Relaxed structures: amorphous SiO2/HfO2 with an oxide layer of 50% Eu and 50% Sr

Each slab has the added oxide between SiO2 below and HfO2 above. Learned potentials melted, quenched and relaxed it. DFT then relaxed only its middle, for up to 12 steps.

A slab (Eu4Hf24O106Si24Sr4), relaxed in r2SCAN:
162
Lattice="10.5 0 0 0 10.5 0 0 0 29" pbc="T T F"
O 3.771 7.743 5.187
O 9.585 5.311 5.291
O 9.465 2.635 5.414
O 9.933 0.17 5.466
O 1.26 6.575 5.465
O 5.697 9.625 5.468
O 1.648 9.165 5.565
O 7.476 1.032 5.828
O 9.752 8.157 5.844
Si 2.315 7.725 5.884
Si 10.224 6.617 6.029
O 6.062 6.858 5.959
Si 5.131 8.196 5.974
Si 9.016 1.282 6.182
O 4.958 1.707 6.165
Si 9.757 3.975 6.219
Si 0.182 9.459 6.181
Si 6.038 0.501 6.291
O 5.662 4.224 6.533
O 0.708 3.971 6.936
Si 4.71 3.021 7.103
O 3.136 3.356 7.131
Si 5.891 5.716 7.133
O 8.655 4.036 7.408
O 2.402 7.455 7.494
O 4.741 8.423 7.545
O 9.818 6.382 7.601
O 9.345 1.273 7.802
O 0.458 9.829 7.757
O 6.136 0.165 7.851
Si 1.774 3.389 8.001
O 4.539 5.926 8.024
O 7.151 5.95 8.122
Si 8.667 5.42 8.242
Si 3.788 7.325 8.301
O 1.317 1.88 8.432
Si 0.189 0.711 8.591
O 5.104 2.772 8.647
O 1.904 4.533 9.135
Si 6.08 10.394 9.434
O 8.972 5.428 9.83
O 3.172 7.072 9.774
O 6.769 8.976 9.866
Si 5.955 2.7 10.029
O 6.781 1.257 10.085
O 7.101 3.819 10.125
O 4.607 10.396 10.1
O 10.497 0.323 10.15
Si 2.478 5.625 10.202
O 3.714 4.874 10.908
Si 7.777 5.118 10.908
O 6.684 6.369 10.913
O 2.368 9.805 11.039
Si 6.448 7.967 11.133
O 1.269 5.966 11.193
O 5.152 2.837 11.429
O 0.245 8.411 11.412
Si 0.769 9.938 11.354
Si 3.951 9.753 11.474
O 4.88 8.306 11.591
O 2.602 2.547 11.949
Si 3.771 3.593 11.897
Sr 8.601 1.934 11.99
O 8.328 4.569 12.297
Si 0.886 7.144 12.257
O 7.505 8.318 12.298
O 0.41 0.267 12.697
O 4.047 10.473 12.893
O 2.219 7.6 13.082
O 7.355 0.28 13.282
O 10.306 6.647 13.323
O 3.853 4.397 13.372
Eu 2.268 1.177 13.681
Si 7.281 9.172 13.652
Eu 4.084 6.843 13.968
O 1.15 3.777 14.1
Eu 9.648 4.755 14.287
O 5.872 8.625 14.29
O 8.446 2.588 14.4
Si 2.655 4.057 14.606
O 8.486 9.172 14.738
Hf 8.239 0.776 15.147
O 3.275 2.696 15.196
Sr 0.283 8.378 15.171
O 2.857 5.42 15.434
O 2.917 10.492 15.445
Sr 5.718 3.158 15.648
Hf 4.628 9.62 15.635
O 3.654 7.931 15.734
O 6.434 0.67 16.006
O 9.912 6.1 16.038
O 9.95 0.622 16.131
O 6.148 5.383 16.239
Eu 2.719 6.341 17.539
Sr 2.646 1.013 17.606
O 0.937 7.862 17.64
O 4.903 9.829 17.577
O 4.853 2.173 17.802
O 7.884 2.33 17.759
O 0.804 2.584 17.751
O 7.958 7.61 17.796
Hf 9.781 6.505 17.937
Hf 9.77 1.259 18.017
Hf 6.484 6.154 17.959
O 4.722 7.123 18.069
Hf 6.341 0.761 18.195
O 8.217 10.371 18.34
O 8.397 5.151 18.527
O 3.071 4.411 18.643
O 0.688 5.358 18.731
O 0.395 10.464 18.905
O 6.043 4.576 19.183
O 2.927 9.808 19.286
Hf 4.503 3.298 19.408
Hf 7.856 3.487 19.415
Hf 1.228 3.584 19.364
Hf 4.537 8.648 19.393
Hf 7.895 8.737 19.48
Hf 1.228 8.775 19.46
O 6.167 9.905 19.701
O 9.723 2.545 19.821
O 9.762 7.739 19.826
O 6.329 2.104 19.913
O 2.769 2.254 19.935
O 2.778 7.381 19.9
O 6.403 7.392 19.939
O 1.036 3.399 21.541
O 4.542 3.398 21.535
O 8.041 3.399 21.538
O 1.042 8.649 21.551
O 4.543 8.65 21.551
O 8.045 8.653 21.552
O 1.041 0.872 21.738
O 4.541 0.87 21.738
O 8.041 0.871 21.745
O 1.043 6.124 21.739
O 4.543 6.124 21.734
O 8.042 6.126 21.74
Hf 2.791 1.988 22.021
Hf 6.291 1.986 22.023
Hf 9.79 1.989 22.027
Hf 2.793 7.241 22.032
Hf 6.292 7.241 22.031
Hf 9.793 7.242 22.033
Hf 1.041 4.652 23.125
Hf 4.541 4.651 23.12
Hf 8.04 4.651 23.123
Hf 1.041 9.906 23.134
Hf 4.541 9.905 23.135
Hf 8.041 9.903 23.138
O 2.792 3.359 23.49
O 6.29 3.357 23.492
O 9.788 3.359 23.498
O 2.791 8.611 23.505
O 6.293 8.609 23.507
O 9.794 8.611 23.508
O 2.791 0.555 23.556
O 6.288 0.552 23.559
O 9.792 0.554 23.559
O 2.793 5.799 23.553
O 6.289 5.798 23.552
O 9.791 5.799 23.553

A slab (Eu4Hf24O106Si24Sr4), relaxed in r2SCAN:
162
Lattice="10.5 0 0 0 10.5 0 0 0 29" pbc="T T F"
O 0.125 0.099 5.105
O 0.422 7.996 5.162
O 2.744 9.601 5.312
O 8.546 9.056 5.409
O 8.246 1.367 5.529
Si 1.164 9.407 5.571
O 7.656 3.997 5.713
O 8.871 6.288 5.672
Si 9.131 0.048 5.811
Si 9.46 7.758 5.892
O 6.388 6.367 6.249
O 4.395 0.877 6.261
O 4.925 8.612 6.327
Si 7.702 5.45 6.448
Si 7.792 2.586 6.519
Si 3.871 9.848 6.497
O 3.899 6.18 6.969
Si 5.206 7.167 7.01
O 3.931 3.467 7.073
O 6.352 2.299 7.172
O 1.158 9.436 7.182
Si 4.771 2.083 7.305
O 9.299 10.493 7.441
O 9.624 7.905 7.528
O 8.867 2.793 7.73
Si 3.706 4.853 7.905
Si 10.282 9.322 7.988
O 7.91 5.144 8.053
O 3.472 9.816 8.084
O 2.251 5.004 8.604
O 5.641 7.363 8.575
O 4.45 1.598 8.818
Si 8.786 3.986 8.841
O 4.747 5.003 9.182
O 10.219 4.476 9.329
Si 3.799 0.241 9.404
O 0.077 9.505 9.555
Si 1.189 4.965 9.843
Si 5.004 6.504 9.811
O 7.838 3.342 9.948
O 2.3 0.539 9.958
O 1.022 6.563 10.251
O 3.593 7.05 10.432
Si 1.137 10.129 10.6
O 4.842 10.296 10.613
O 1.672 4.16 11.127
O 5.981 6.413 11.07
Si 2.153 7.263 11.152
Si 7.515 2.627 11.335
O 1.936 8.88 11.317
O 5.956 2.14 11.368
O 8.436 1.327 11.599
O 0.38 0.459 11.725
Si 5.205 0.777 11.955
Sr 3.847 3.643 12.224
O 7.544 8.125 12.279
O 7.859 3.822 12.359
O 3.74 1.152 12.485
Si 6.226 7.187 12.492
Si 9.565 0.781 12.639
O 2.069 6.762 12.713
O 10.032 7.406 12.946
O 4.993 7.92 13.19
O 6.022 0.291 13.284
Sr 0.206 3.981 13.296
Si 8.725 8.31 13.367
O 9.149 9.88 13.369
O 6.709 6.02 13.52
Eu 3.116 9.585 13.58
Si 7.246 4.474 13.733
O 9.887 1.784 13.812
Si 0.909 7.203 13.842
O 2.443 3.353 14.062
O 5.888 3.685 14.063
O 1.337 8.57 14.54
O 1.986 0.67 14.627
O 8.579 4.57 14.63
O 0.623 6.013 14.904
O 8.303 7.908 14.875
Si 2.541 2.109 15.067
Hf 5.703 0.583 15.295
O 4.406 9.593 15.326
O 4.121 1.935 15.582
Eu 5.575 7.573 15.641
Sr 10.351 0.147 15.673
O 4.167 5.962 15.837
Eu 9.065 6.187 16.019
Eu 5.119 4.028 16.154
O 6.772 2.112 16.262
O 1.591 2.519 16.367
O 6.879 5.67 16.491
O 6.73 9.783 16.456
Sr 2.12 6.009 17.067
O 0.582 8.014 17.731
O 8.71 0.587 17.931
O 3.333 3.893 17.94
O 0.843 0.468 18.029
Hf 7.521 2.333 18.045
O 8.689 4.175 17.979
O 6.022 7.594 18.048
O 3.338 7.882 17.997
O 3.346 0.47 18.11
O 8.486 7.473 18.058
Hf 2.186 2.154 18.201
Hf 7.193 9.372 18.357
O 6.067 3.825 18.456
Hf 7.131 5.82 18.489
Hf 1.965 9.294 18.461
O 6.256 0.96 18.785
O 0.415 5.745 19.132
O 0.636 2.578 19.417
Hf 9.984 7.556 19.437
Hf 9.924 0.56 19.55
Hf 4.55 7.578 19.544
Hf 9.859 4.161 19.63
Hf 4.389 4.263 19.622
Hf 4.592 0.44 19.669
O 5.688 5.87 19.843
O 5.745 9.265 19.791
O 0.578 9.285 19.94
O 3.543 2.317 20.022
O 8.589 2.315 20.01
O 3.241 5.861 20.05
O 8.565 9.402 19.959
O 8.513 5.813 20.093
O 3.252 9.321 20.114
O 4.462 0.585 21.701
O 9.714 0.586 21.712
O 4.462 4.092 21.706
O 9.713 4.089 21.714
O 4.462 7.585 21.703
O 9.715 7.583 21.713
O 1.935 0.585 21.899
O 7.187 0.586 21.902
O 1.933 4.089 21.893
O 7.188 4.087 21.903
O 1.932 7.582 21.899
O 7.186 7.587 21.905
Hf 3.051 2.338 22.181
Hf 8.304 2.336 22.193
Hf 3.053 5.836 22.185
Hf 8.304 5.838 22.197
Hf 3.05 9.334 22.183
Hf 8.302 9.337 22.195
Hf 0.47 0.584 23.294
Hf 5.712 0.585 23.287
Hf 0.47 4.085 23.294
Hf 5.716 4.087 23.29
Hf 0.467 7.583 23.297
Hf 5.712 7.586 23.291
O 1.617 2.338 23.71
O 4.42 2.337 23.655
O 6.861 2.336 23.714
O 9.674 2.336 23.668
O 1.616 5.831 23.717
O 4.418 5.845 23.664
O 6.86 5.835 23.718
O 9.672 5.842 23.673
O 1.617 9.333 23.716
O 4.419 9.337 23.656
O 6.861 9.337 23.719
O 9.675 9.338 23.666

A slab (Eu4Hf24O106Si24Sr4), relaxed in r2SCAN:
162
Lattice="10.5 0 0 0 10.5 0 0 0 29" pbc="T T F"
O 7.008 1.477 5.215
O 7.602 4.289 5.248
O 7.91 9.407 5.301
O 3.692 1.853 5.415
O 3.615 4.779 5.516
O 8.846 6.849 5.474
O 2.352 7.379 5.591
O 5.194 10.15 5.619
O 0.074 8.82 5.824
O 2.514 9.981 5.917
Si 6.789 10.482 5.86
Si 7.038 2.917 5.985
Si 9.007 8.393 6.026
Si 7.943 5.652 6.121
Si 3.836 0.393 6.169
Si 3.943 3.288 6.17
Si 2.973 6.073 6.338
Si 1.629 8.667 6.312
O 6.534 6.389 6.433
O 5.534 3.272 6.526
O 1.665 5.462 7.089
O 8.116 2.613 7.151
O 4.109 6.675 7.344
O 2.869 3.189 7.4
O 8.678 5.124 7.485
O 6.96 10.434 7.48
O 8.649 8.45 7.625
O 0.127 3.354 7.703
O 3.984 0.674 7.775
Si 5.672 6.67 7.764
Si 1.584 4.051 7.868
O 1.655 8.47 7.938
Si 9.042 3.619 7.999
Si 7.398 9.168 8.401
O 6.181 8.06 8.46
O 5.913 5.393 8.732
O 10.263 7.21 9.229
Si 3.957 0.45 9.404
Si 1.164 8.045 9.386
O 1.751 4.423 9.502
O 8.878 3.283 9.574
O 5.516 0.867 9.822
O 7.711 9.756 9.839
O 3.709 9.422 9.87
O 0.846 9.386 10.22
O 3.038 1.451 10.258
Si 6.506 5.495 10.264
O 7.945 6.256 10.261
O 2.106 6.937 10.276
O 6.663 3.907 10.637
Si 9.406 6.836 10.561
Si 6.668 0.171 10.735
Si 1.468 5.443 10.746
Si 8 2.984 10.913
Sr 4.233 3.357 11.073
O 5.35 6.131 11.144
O 7.536 1.466 11.213
O 10.432 5.722 11.217
Eu 4.353 8.073 11.407
O 9.365 8.196 11.485
Si 0.031 9.452 11.646
O 6.038 9.664 11.81
O 10.133 0.407 12.111
O 2.181 4.746 12.072
O 8.718 3.496 12.247
Sr 2.486 0.538 12.547
O 1.009 8.824 12.773
O 4.136 2.235 13.113
O 8.432 5.942 13.331
O 2.892 6.684 13.402
O 3.915 9.011 13.402
O 6.456 4.118 13.484
Si 8.064 4.399 13.513
Si 2.128 5.279 13.701
Eu 9.959 7.465 13.747
Sr 9.075 1.211 14.25
O 0.664 5.481 14.267
Sr 6.157 9.604 14.339
Si 3.543 7.798 14.432
Hf 5.367 2.818 14.529
O 6.623 1.401 14.636
O 8.458 8.978 14.688
O 8.775 3.706 14.804
O 2.993 4.409 14.811
O 4.939 7.053 14.867
O 2.679 8.27 15.645
O 10.319 7.59 15.89
O 3.831 2.269 16.042
O 0.346 0.778 16.056
Si 2.793 3.516 16.222
Eu 9.771 5.091 16.19
O 7.649 6.253 16.182
O 5.604 4.173 16.311
O 1.206 3.347 16.482
Hf 5.725 6.205 16.455
Hf 8.425 8.193 16.538
O 6.366 8.553 16.675
Eu 1.148 9.238 16.856
O 8.957 9.837 17.57
O 5.821 0.826 17.686
Hf 0.225 1.864 17.666
O 9.371 3.402 17.741
O 3.378 4.073 17.68
O 3.347 10.215 17.848
Hf 5.155 2.622 17.889
O 9.339 6.838 17.966
O 4.619 7.132 17.957
Hf 5.296 9.407 18.15
O 0.794 0.12 18.706
O 1.577 7.913 18.729
O 6.586 3.526 18.877
O 1.618 2.324 19.085
Hf 3.264 7.068 19.438
O 6.762 9.423 19.438
Hf 8.508 10.212 19.445
Hf 2.595 0.414 19.471
Hf 8.403 3.575 19.485
O 1.576 5.556 19.517
Hf 10.438 6.929 19.489
Hf 2.668 3.938 19.604
O 4.055 2.02 19.681
O 9.149 1.709 19.808
O 4.14 5.292 20.046
O 4.02 8.906 19.966
O 9.45 5.192 20.063
O 9.644 8.732 20.079
O 8.174 0.048 21.64
O 2.924 0.066 21.641
O 8.174 3.549 21.635
O 2.925 3.559 21.634
O 2.924 7.068 21.638
O 8.174 7.052 21.639
O 0.203 0.059 21.837
O 5.454 0.057 21.834
O 0.203 3.556 21.836
O 5.453 3.556 21.83
O 0.201 7.061 21.838
O 5.453 7.06 21.832
Hf 4.338 1.807 22.119
Hf 9.589 1.806 22.122
Hf 4.341 5.308 22.116
Hf 9.591 5.306 22.121
Hf 4.337 8.809 22.123
Hf 9.587 8.808 22.125
Hf 1.674 0.061 23.228
Hf 6.923 0.052 23.225
Hf 1.679 3.559 23.223
Hf 6.926 3.551 23.22
Hf 1.676 7.062 23.225
Hf 6.924 7.052 23.223
O 2.972 1.815 23.596
O 5.777 1.805 23.647
O 8.218 1.8 23.593
O 0.534 5.311 23.647
O 2.974 5.312 23.589
O 5.781 5.305 23.644
O 8.223 5.296 23.593
O 2.969 8.813 23.598
O 8.218 8.797 23.599
O 0.528 1.811 23.652
O 0.527 8.813 23.654
O 5.776 8.805 23.651

A slab (Eu4Hf24O106Si24Sr4), relaxed in r2SCAN:
162
Lattice="10.5 0 0 0 10.5 0 0 0 29" pbc="T T F"
O 0.666 5.363 5.079
O 9.705 2.914 5.16
O 2.442 7.147 5.448
O 4.953 0.424 5.519
O 10.183 0.298 5.587
O 7.594 1.298 5.598
O 0.193 8.203 5.685
O 2.316 9.972 5.685
Si 9.18 1.547 5.937
Si 10.303 4.247 5.894
O 4.221 5.457 5.927
Si 0.956 6.766 5.902
O 5.508 2.968 6.054
O 4.506 8.368 6.147
Si 6.073 1.426 6.201
O 6.653 5.391 6.192
Si 0.749 9.684 6.151
Si 3.874 9.891 6.222
O 9.153 5.271 6.353
Si 3.725 6.947 6.384
Si 5.353 4.503 6.571
O 0.578 3.699 7.215
Si 7.882 5.614 7.197
O 9.308 1.839 7.535
O 0.909 6.389 7.501
O 6.154 0.969 7.767
O 7.91 7.113 7.848
O 0.769 9.697 7.784
O 3.804 10.355 7.786
O 3.369 6.848 7.98
O 5.13 4.514 8.192
Si 10.492 2.656 8.311
O 7.689 4.542 8.418
Si 4.909 0.551 8.736
O 1.204 1.643 8.689
Si 2.011 6.292 8.687
Si 0.742 0.123 9.088
Si 6.33 4.803 9.284
O 2.365 4.866 9.395
O 4.416 1.889 9.497
Si 8.139 7.065 9.502
O 9.683 0.056 9.619
O 9.992 3.3 9.671
O 5.27 9.929 9.823
O 6.561 6.345 9.901
O 1.566 7.33 9.864
O 9.4 6.392 10.048
O 7.824 8.585 10.203
O 1.641 9.908 10.238
O 6.058 3.803 10.497
Si 4.95 2.653 10.805
Si 8.925 9.706 10.766
Si 1.143 8.489 10.897
Si 2.572 4.576 10.992
Eu 5.475 8.196 11.009
Si 10.268 3.416 11.25
O 3.634 3.4 11.422
O 10.13 8.821 11.473
O 1.109 4.285 11.599
O 8.105 0.253 11.704
O 3.193 5.932 11.657
O 5.7 1.696 11.874
O 8.966 4.038 11.931
O 0.081 1.955 11.957
O 1.977 8.186 12.26
Si 6.71 0.569 12.545
O 6.012 9.603 12.605
Si 2.975 6.991 12.878
O 4.372 7.726 13.082
Si 8.664 4.088 13.53
Si 0.105 1.86 13.597
O 7.118 4.322 13.818
O 6.867 1.013 14.079
O 9.214 2.601 14.11
O 2.174 6.422 14.142
O 1.344 2.735 14.184
O 9.607 5.209 14.244
O 0.197 0.411 14.28
Eu 5.392 2.876 14.626
Sr 0.939 8.615 14.593
O 4.33 1.045 14.842
Eu 4.969 9.465 14.807
Eu 1.184 4.662 15.174
Sr 8.5 0.332 15.725
Sr 2.248 1.214 15.902
O 2.972 9.146 15.987
Sr 8.05 5.708 16.059
O 6.628 8.902 16.147
O 9.825 8.781 16.184
O 3.103 3.7 16.344
O 6.444 3.622 16.355
O 10.245 4.519 16.834
O 1.249 10.215 17.835
O 8.383 2.093 18.021
O 8.3 7.372 18.02
O 4.682 7.461 17.989
O 1.307 7.58 18.016
Hf 3.014 8.914 17.962
O 4.812 9.96 17.951
O 8.256 9.954 18.046
O 4.779 2.064 18.064
Hf 6.52 8.763 18.105
Hf 10.062 8.85 18.089
O 1.293 2.49 18.169
Hf 6.536 3.209 18.223
Hf 3.267 3.448 18.292
Hf 9.892 3.492 18.436
O 7.959 4.624 18.601
O 5.126 4.529 18.838
O 2.732 5.183 19.116
Hf 4.78 0.726 19.599
Hf 8.296 0.749 19.624
Hf 1.278 0.918 19.556
O 10.245 5.083 19.611
Hf 4.608 6.305 19.562
Hf 8.431 6.261 19.63
Hf 1.275 6.418 19.631
O 2.983 10.233 19.645
O 10.087 10.255 19.727
O 6.521 10.107 19.791
O 6.512 7.168 19.968
O 10.011 7.574 20.034
O 3.075 2.247 20.069
O 6.58 2.162 20.055
O 10.012 2.235 20.116
O 3.018 7.525 20.102
O 1.279 1.042 21.727
O 4.782 1.04 21.722
O 8.281 1.044 21.721
O 1.288 6.293 21.708
O 4.782 6.291 21.719
O 8.281 6.294 21.712
O 1.287 3.568 21.911
O 4.785 3.567 21.912
O 8.285 3.571 21.91
O 1.286 8.823 21.905
O 4.787 8.819 21.918
O 8.284 8.821 21.913
Hf 3.036 2.452 22.205
Hf 6.535 2.454 22.201
Hf 10.034 2.456 22.206
Hf 3.034 7.705 22.197
Hf 6.535 7.706 22.203
Hf 10.035 7.708 22.191
Hf 1.288 5.045 23.295
Hf 4.786 5.038 23.302
Hf 8.286 5.043 23.297
Hf 1.284 10.287 23.306
Hf 4.786 10.291 23.307
Hf 8.285 10.292 23.305
O 3.034 1.084 23.681
O 6.533 1.085 23.676
O 10.028 1.088 23.683
O 3.037 3.894 23.727
O 6.536 3.892 23.725
O 10.037 3.899 23.725
O 3.029 6.337 23.672
O 6.538 6.334 23.675
O 10.036 6.339 23.662
O 3.031 9.142 23.726
O 6.537 9.142 23.733
O 10.037 9.144 23.723

A slab (Eu4Hf24O106Si24Sr4), relaxed in r2SCAN:
162
Lattice="10.5 0 0 0 10.5 0 0 0 30" pbc="T T F"
O 9.567 7.525 5.488
O 6.724 8.22 5.467
O 1.742 6.793 5.944
O 4.538 7.1 5.988
Si 8.147 7.855 6.256
Si 5.357 8.448 6.405
Si 0.199 6.823 6.466
O 7.968 3.675 6.637
O 10.166 5.298 6.716
Si 3.17 6.574 6.716
O 4.016 9.436 6.747
O 6.979 1.038 6.929
O 5.403 3.307 6.917
O 3.407 5.007 6.968
O 8.493 9.266 7.038
O 7.877 6.436 7.101
Si 6.842 2.643 7.265
Si 8.683 5.002 7.322
Si 7.304 10.127 7.75
O 6.141 8.973 7.762
Si 4.506 4.257 7.883
O 0.11 7.643 7.868
O 3.148 7.397 8.121
Si 3.329 9.028 8.195
O 1.824 9.548 8.445
O 5.345 5.358 8.797
O 6.963 2.756 8.874
O 3.683 3.305 8.895
O 8.854 4.557 8.896
Si 0.592 8.653 9.032
O 7.638 0.006 9.276
O 9.391 1.949 9.522
O 4.172 9.455 9.511
O 10.077 9.801 9.515
Si 8.343 3.221 9.668
Si 9.019 0.401 10.031
O 3.084 6.01 10.12
Si 4.704 5.886 10.184
O 0.933 7.703 10.318
Si 3.857 3.269 10.559
O 5.303 7.295 10.729
Si 4.421 8.695 10.931
O 4.643 1.938 10.976
O 4.876 4.535 11.102
Si 2.113 6.88 11.073
O 8.154 3.632 11.215
O 2.497 3.535 11.376
O 8.92 0.168 11.62
O 3.038 8.121 11.628
O 5.03 9.874 11.791
Si 4.246 0.812 12.106
O 2.696 0.651 12.177
O 1.592 5.902 12.223
O 0.094 3.748 12.284
Si 9.049 4.155 12.536
Si 1.602 4.266 12.534
O 8.855 5.788 12.58
Sr 1.035 9.742 12.747
O 8.982 8.339 12.97
Si 8.626 9.948 13.11
Sr 6.235 4.7 13.297
O 7.066 9.999 13.419
O 5.044 1.244 13.468
O 8.33 3.58 13.826
Si 8.73 6.924 13.817
O 2.103 3.989 14.027
O 9.635 0.109 14.131
Si 5.894 0.111 14.316
O 7.233 6.684 14.45
O 2.148 9.132 14.706
O 4.889 9.333 14.679
O 4.585 4.395 14.871
O 9.892 6.713 14.928
Si 3.02 4.519 15.348
Si 3.462 9.636 15.495
O 6.43 0.887 15.573
O 2.628 6.024 15.675
O 3.418 0.689 15.881
Sr 8.926 4.481 16.074
Eu 5.62 7.428 16.224
Eu 1.17 7.632 16.163
Eu 5.074 2.513 16.26
Sr 8.573 0.439 16.516
O 2.941 3.432 16.583
Eu 1.407 1.14 16.847
O 3.555 8.609 16.755
O 10.35 2.711 16.907
O 6.852 3.636 16.86
O 6.981 8.813 16.89
O 0.112 9.54 16.982
O 5.019 2.263 18.491
O 5.236 7.444 18.471
O 1.54 7.6 18.469
O 8.736 4.809 18.602
O 1.698 2.266 18.712
O 8.54 2.29 18.708
O 1.589 4.77 18.725
O 5.041 4.767 18.704
O 8.734 7.587 18.651
O 1.924 10.208 18.657
O 5.142 9.976 18.782
O 8.607 10.105 18.792
Hf 10.369 3.401 18.933
Hf 6.886 3.529 18.892
Hf 3.453 8.784 18.929
Hf 3.332 3.573 19.025
Hf 6.942 8.758 18.953
Hf 10.337 8.826 18.963
Hf 5.115 0.904 20.206
Hf 5.171 6.142 20.165
Hf 1.601 6.168 20.169
Hf 8.697 6.155 20.165
Hf 1.702 0.903 20.28
Hf 8.553 0.971 20.259
O 3.398 7.273 20.263
O 10.389 1.999 20.39
O 6.773 2.059 20.386
O 6.901 7.269 20.368
O 10.433 7.289 20.425
O 3.425 2.082 20.465
O 6.917 4.779 20.575
O 10.365 4.751 20.642
O 10.49 10.007 20.619
O 3.365 4.781 20.66
O 3.395 9.994 20.68
O 6.895 10.036 20.67
O 1.644 0.663 22.317
O 5.156 0.664 22.314
O 8.649 0.669 22.314
O 1.652 5.912 22.309
O 5.147 5.915 22.311
O 8.648 5.917 22.308
O 1.65 3.383 22.505
O 5.149 3.385 22.501
O 8.649 3.39 22.509
O 1.647 8.635 22.506
O 5.148 8.636 22.511
O 8.648 8.64 22.505
Hf 3.399 4.501 22.792
Hf 6.898 4.503 22.791
Hf 10.4 4.501 22.792
Hf 3.398 9.749 22.797
Hf 6.898 9.755 22.799
Hf 10.398 9.755 22.798
Hf 1.648 1.916 23.9
Hf 5.15 1.917 23.896
Hf 8.649 1.917 23.9
Hf 1.647 7.162 23.895
Hf 5.147 7.164 23.898
Hf 8.647 7.167 23.893
O 3.401 0.62 24.266
O 6.902 0.622 24.274
O 10.396 0.621 24.275
O 3.399 3.062 24.322
O 6.896 3.065 24.321
O 10.4 3.064 24.323
O 3.399 5.868 24.267
O 6.897 5.871 24.266
O 10.4 5.871 24.263
O 3.395 8.311 24.325
O 6.898 8.313 24.324
O 10.396 8.312 24.322

A slab (Eu4Hf24O106Si24Sr4), relaxed in r2SCAN:
162
Lattice="10.5 0 0 0 10.5 0 0 0 29" pbc="T T F"
O 8.241 4.316 5.181
O 5.349 4.508 5.313
O 0.232 5.026 5.3
O 10.277 2.437 5.702
O 2.716 5.594 5.714
O 0.695 7.567 5.77
Si 9.689 3.949 5.886
O 0.072 10.287 5.949
Si 6.854 4.629 5.995
O 8.18 1.117 6.143
Si 1.188 6.043 6.118
O 2.595 9.152 6.129
Si 3.985 4.705 6.239
O 5.634 1.477 6.362
Si 0.996 9.025 6.437
Si 9.772 1.103 6.501
O 3.477 3.138 6.477
O 6.851 6.189 6.505
O 5.046 8.304 6.942
Si 7.044 1.832 7.057
O 6.988 3.467 7.147
Si 4.295 1.884 7.175
Si 3.743 9.258 7.278
Si 5.669 6.847 7.445
O 3.729 0.395 7.492
O 9.613 4.097 7.513
O 4.532 5.652 7.489
O 0.929 5.877 7.729
O 0.747 9.041 8.048
O 9.845 1.242 8.152
O 7.288 1.22 8.553
O 4.702 2.615 8.559
Si 10.188 5.199 8.552
O 3.22 8.6 8.672
O 8.946 6.193 8.836
O 6.398 7.083 8.87
Si 1.713 8.71 9.312
Si 8.747 1.212 9.351
O 7.011 4.657 9.611
Si 7.518 6.186 9.605
O 0.333 4.877 9.997
O 8.861 2.699 10.062
O 1.34 7.351 10.129
Si 4.919 2.282 10.155
O 1.645 9.948 10.343
O 8.899 0.054 10.394
O 4.567 0.734 10.53
Si 7.599 3.526 10.611
O 6.406 2.466 10.791
Si 0.694 6.133 10.985
O 7.536 6.761 11.115
O 4.089 3.245 11.224
O 9.829 6.622 11.714
O 8.043 4.314 11.934
Si 4.713 0.101 12.035
O 1.752 5.506 12.033
Sr 8.504 9.069 12.013
Si 1.794 10.049 11.951
O 3.376 9.669 12.325
O 5.98 9.671 12.335
Si 8.528 5.815 12.471
Sr 5.443 7.274 12.45
O 0.859 8.826 12.564
O 1.366 0.904 12.657
Si 4.423 3.043 12.834
O 4.495 1.398 13.085
Si 2.532 5.312 13.415
O 5.701 3.727 13.478
O 3.101 3.767 13.611
O 9.627 5.006 13.557
O 7.643 6.7 13.555
O 3.562 6.49 13.666
Eu 10.343 1.778 14.101
Si 0.438 8.892 14.158
O 9.768 9.995 14.28
O 10.257 7.435 14.493
O 1.477 5.367 14.723
Si 10.353 5.819 14.727
O 1.735 9.024 15.056
Sr 3.36 0.298 15.261
O 8.585 2.25 15.335
Eu 6.69 3.233 15.431
O 1.443 2.168 15.567
Sr 7.829 7.802 15.795
Eu 3.023 7.307 15.873
O 4.524 2.324 16.02
O 4.664 8.78 15.998
O 9.673 5.555 16.112
Hf 2.868 3.615 16.158
O 4.054 5.254 16.167
O 1.326 4.123 17.473
Eu 10.28 1.867 17.633
O 6.291 3.73 17.614
O 6.307 7.084 17.631
O 6.242 0.233 17.73
O 1.12 7.28 17.676
O 3.738 0.23 17.816
O 1.089 10.444 17.758
O 8.976 10.4 17.75
O 9.105 3.807 17.947
O 9.029 7.318 17.888
O 3.722 3.577 18.031
O 3.793 7.208 17.981
Hf 5.044 9.01 18.032
Hf 5.027 5.452 18.118
Hf 10.251 5.505 18.087
Hf 5.017 1.873 18.166
Hf 10.365 8.942 18.314
Hf 2.373 0.211 19.342
Hf 7.687 0.201 19.297
O 1.304 2.026 19.305
Hf 7.7 3.667 19.347
Hf 2.279 3.755 19.429
Hf 2.367 7.209 19.418
Hf 7.612 7.165 19.367
O 6.54 8.908 19.445
O 6.51 1.988 19.508
O 6.503 5.404 19.541
O 1.194 5.494 19.608
O 8.989 1.87 19.742
O 3.8 1.854 19.837
O 3.771 5.441 19.784
O 9.023 5.522 19.797
O 1.248 8.906 19.763
O 3.783 8.995 19.753
O 9.033 8.955 19.873
O 2.62 0.188 21.465
O 7.871 0.191 21.467
O 2.623 3.695 21.466
O 7.872 3.688 21.467
O 2.621 7.189 21.466
O 7.871 7.192 21.466
O 5.151 0.19 21.663
O 10.398 0.188 21.663
O 5.15 3.689 21.664
O 10.402 3.689 21.662
O 5.15 7.191 21.661
O 10.4 7.185 21.663
Hf 4.039 1.939 21.947
Hf 9.287 1.939 21.949
Hf 4.036 5.44 21.949
Hf 9.287 5.437 21.95
Hf 4.036 8.941 21.948
Hf 9.286 8.937 21.948
Hf 1.373 0.187 23.05
Hf 6.625 0.189 23.054
Hf 1.374 3.689 23.052
Hf 6.624 3.689 23.053
Hf 1.374 7.186 23.053
Hf 6.622 7.19 23.052
O 2.671 1.941 23.418
O 7.921 1.942 23.424
O 2.67 5.442 23.425
O 7.918 5.44 23.421
O 2.671 8.939 23.423
O 7.922 8.94 23.425
O 0.229 1.939 23.476
O 5.479 1.939 23.478
O 0.227 5.437 23.479
O 5.477 5.441 23.476
O 0.23 8.937 23.473
O 5.479 8.942 23.475
